Relaxed structures: bilayer MnPS4

The layers stand free in vacuum.

One layer alone (2 Mn, 2 P and 8 S atoms), relaxed in r2SCAN+rVV10:
12
Lattice="6.8321 -0.0109 0 -4.6274 6.0504 0 0 0 25.92" pbc="T T F"
S 2.466 3.612 14.06
S 4.362 0.809 14.313
S 1.053 0.679 14.771
P 2.742 1.833 15.012
S -0.912 3.743 15.117
Mn -3.34 4.611 15.91
Mn -1.181 1.592 16.12
S 3.223 2.448 16.913
P -0.432 4.358 17.018
S 1.258 5.512 17.259
S -2.05 5.383 17.717
S -0.155 2.58 17.97
